Relaxed crystal structures

La4Co3O9 (Pnma), relaxed in r2SCAN+U:
{"group": "Pnma", "cell": {"a": 5.471, "b": 28.397, "c": 5.7}, "sites": [["La", "8d", 0.2579, 0.0496, 0.0157], ["La", "8d", 0.2349, 0.1724, 0.9814], ["Co", "4c", 0.2036, 0.25, 0.4422], ["Co", "8d", 0.2489, 0.1102, 0.4993], ["O", "4c", 0.3383, 0.25, 0.1132], ["O", "8d", 0.0147, 0.6187, 0.7377], ["O", "8d", -0.0073, 0.6027, 0.2421], ["O", "8d", 0.2168, 0.6892, 0.0767], ["O", "8d", 0.2616, 0.5305, 0.9313]]}

Sr12Co10O27 (P1), relaxed in r2SCAN+U:
{"group": "P1", "cell": {"a": 9.384, "b": 9.422, "c": 10.043, "alpha": 90.31, "beta": 117.68, "gamma": 119.58}, "sites": [["Sr", "1a", 0, 0, 0], ["Sr", "1a", 0.0051, 0.4994, 0.499], ["Sr", "1a", 0.187, 0.9157, 0.7448], ["Sr", "1a", 0.1836, 0.4097, 0.2489], ["Sr", "1a", 0.3546, 0.137, 0.5079], ["Sr", "1a", 0.374, 0.649, 0.0143], ["Sr", "1a", 0.4484, 0.5478, 0.7365], ["Sr", "1a", 0.465, 0.055, 0.2408], ["Sr", "1a", 0.627, 0.2708, 0.0093], ["Sr", "1a", 0.6368, 0.7833, 0.4992], ["Sr", "1a", 0.8191, 0.6968, 0.2562], ["Sr", "1a", 0.8214, 0.1841, 0.7461], ["Co", "1a", 0.0343, 0.6674, 0.0599], ["Co", "1a", 0.2176, 0.2524, 0.8336], ["Co", "1a", 0.2221, 0.7573, 0.3379], ["Co", "1a", 0.4066, 0.3446, 0.1238], ["Co", "1a", 0.4142, 0.849, 0.6267], ["Co", "1a", 0.6022, 0.4417, 0.4131], ["Co", "1a", 0.6045, 0.9423, 0.9163], ["Co", "1a", 0.7936, 0.5439, 0.6909], ["Co", "1a", 0.8227, 0.0452, 0.2128], ["Co", "1a", 1.0014, 0.1475, 0.5358], ["O", "1a", 0.1133, 0.3567, 0.6903], ["O", "1a", 0.1258, 0.8725, 0.2023], ["O", "1a", 0.1596, 0.3112, 0.9812], ["O", "1a", 0.1656, 0.8128, 0.4823], ["O", "1a", 0.2848, 0.7085, 0.1919], ["O", "1a", 0.2869, 0.2105, 0.6931], ["O", "1a", 0.3015, 0.1351, 0.9798], ["O", "1a", 0.307, 0.6416, 0.4789], ["O", "1a", 0.3432, 0.7419, 0.7685], ["O", "1a", 0.3442, 0.2417, 0.272], ["O", "1a", 0.4778, 0.4522, 0.9816], ["O", "1a", 0.4798, 0.9542, 0.4807], ["O", "1a", 0.5118, 0.5509, 0.2694], ["O", "1a", 0.521, 0.0605, 0.7715], ["O", "1a", 0.5343, 0.9839, 0.0565], ["O", "1a", 0.5391, 0.4902, 0.5593], ["O", "1a", 0.6567, 0.3799, 0.2692], ["O", "1a", 0.6606, 0.8818, 0.768], ["O", "1a", 0.7095, 0.838, 0.06], ["O", "1a", 0.71, 0.3383, 0.5707], ["O", "1a", 0.8219, 0.9435, 0.37], ["O", "1a", 0.8553, 0.6512, 0.5461], ["O", "1a", 0.8564, 0.1463, 0.0601], ["O", "1a", 0.9583, 0.5444, 0.1813], ["O", "1a", 0.9657, 0.047, 0.6878], ["O", "1a", 0.9941, 0.2504, 0.3775], ["O", "1a", 0.9726, 0.712, 0.8752]]}

Sr12Co10O27 (P1), relaxed in r2SCAN+U:
{"group": "P1", "cell": {"a": 5.409, "b": 5.492, "c": 22.706, "alpha": 90.37, "beta": 96.23, "gamma": 89.73}, "sites": [["Sr", "1a", 0.04, 0.49, 0.0795], ["Sr", "1a", 0.5205, -0.0132, 0.0832], ["Sr", "1a", 0.1554, 0.4697, 0.2758], ["Sr", "1a", 0.6545, -0.016, 0.2768], ["Sr", "1a", 0.2309, 0.4822, 0.4379], ["Sr", "1a", 0.731, 0.98, 0.4383], ["Sr", "1a", 0.9739, 0.5117, 0.9177], ["Sr", "1a", 0.4519, 0.9709, 0.9197], ["Sr", "1a", 0.8642, 0.4994, 0.7203], ["Sr", "1a", 0.3615, 0.9764, 0.7208], ["Sr", "1a", 0.7868, 0.4834, 0.5588], ["Sr", "1a", 0.2864, -0.0155, 0.5586], ["Co", "1a", 0.0074, 0.9827, 0.0019], ["Co", "1a", 0.4971, 0.4997, 0.0002], ["Co", "1a", 0.0606, 0.9268, 0.1752], ["Co", "1a", 0.5688, 0.5274, 0.1722], ["Co", "1a", 0.1971, -0.0213, 0.3634], ["Co", "1a", 0.6979, 0.4799, 0.3647], ["Co", "1a", 0.949, 0.0531, 0.8224], ["Co", "1a", 0.4627, 0.4156, 0.8247], ["Co", "1a", 0.8199, -0.0125, 0.6334], ["Co", "1a", 0.3201, 0.4839, 0.632], ["O", "1a", 0.2464, 0.7403, 0.0033], ["O", "1a", 0.7449, 0.7774, 0.0043], ["O", "1a", 0.2039, 0.2446, 0.9952], ["O", "1a", 0.0515, 0.0307, 0.0966], ["O", "1a", 0.5727, 0.4356, 0.0903], ["O", "1a", 0.2289, 0.6161, 0.1727], ["O", "1a", 0.7212, 0.8409, 0.1744], ["O", "1a", 0.159, 0.0234, 0.2482], ["O", "1a", 0.6636, 0.419, 0.2436], ["O", "1a", 0.4272, 0.7421, 0.3508], ["O", "1a", 0.9271, 0.7137, 0.3507], ["O", "1a", 0.4549, 0.2448, 0.3554], ["O", "1a", 0.9544, 0.2139, 0.3555], ["O", "1a", 0.2364, 0.9714, 0.4495], ["O", "1a", 0.7368, 0.4913, 0.4502], ["O", "1a", 0.932, 0.9662, 0.9016], ["O", "1a", 0.4804, 0.4828, 0.9094], ["O", "1a", 0.8093, 0.3752, 0.8221], ["O", "1a", 0.3007, 0.1074, 0.8238], ["O", "1a", 0.8569, 0.95, 0.7494], ["O", "1a", 0.3554, 0.5352, 0.7545], ["O", "1a", 0.5896, 0.2225, 0.6457], ["O", "1a", 0.0906, 0.2508, 0.6456], ["O", "1a", 0.5619, 0.7203, 0.6414], ["O", "1a", 0.063, 0.7517, 0.6414], ["O", "1a", 0.781, -0.0071, 0.5473], ["O", "1a", 0.2809, 0.4744, 0.5465]]}

La2CoO4 (Cmce), relaxed in r2SCAN+U:
{"group": "Cmce", "cell": {"a": 5.465, "b": 12.581, "c": 5.672}, "sites": [["La", "8f", 0, 0.1379, 0.4839], ["Co", "4a", 0, 0, 0], ["O", "8e", 0.25, 0.484, 0.25], ["O", "8f", 0, 0.1814, 0.0653]]}

CoTa2O6 (P42/mnm), relaxed in r2SCAN+U:
{"group": "P4_2/mnm", "cell": {"a": 4.749, "c": 9.162}, "sites": [["Co", "2a", 0, 0, 0], ["Ta", "4e", 0, 0, 0.331], ["O", "4f", 0.3114, 0.3114, 0], ["O", "8j", 0.2954, 0.2954, 0.3231]]}

Co3O2(BO3) (Pbam), relaxed in r2SCAN+U:
{"group": "Pbam", "cell": {"a": 9.318, "b": 12.009, "c": 2.962}, "sites": [["Co", "2a", 0, 0, 0], ["Co", "2d", 0, 0.5, 0.5], ["Co", "4g", 0.2428, 0.3878, 0], ["Co", "4h", 0.0029, 0.7762, 0.5], ["B", "4g", 0.235, 0.6394, 0], ["O", "4g", 0.1189, 0.1415, 0], ["O", "4g", 0.1586, 0.5403, 0], ["O", "4g", 0.1608, 0.7388, 0], ["O", "4h", 0.1165, 0.3585, 0.5], ["O", "4h", 0.1249, 0.9194, 0.5]]}
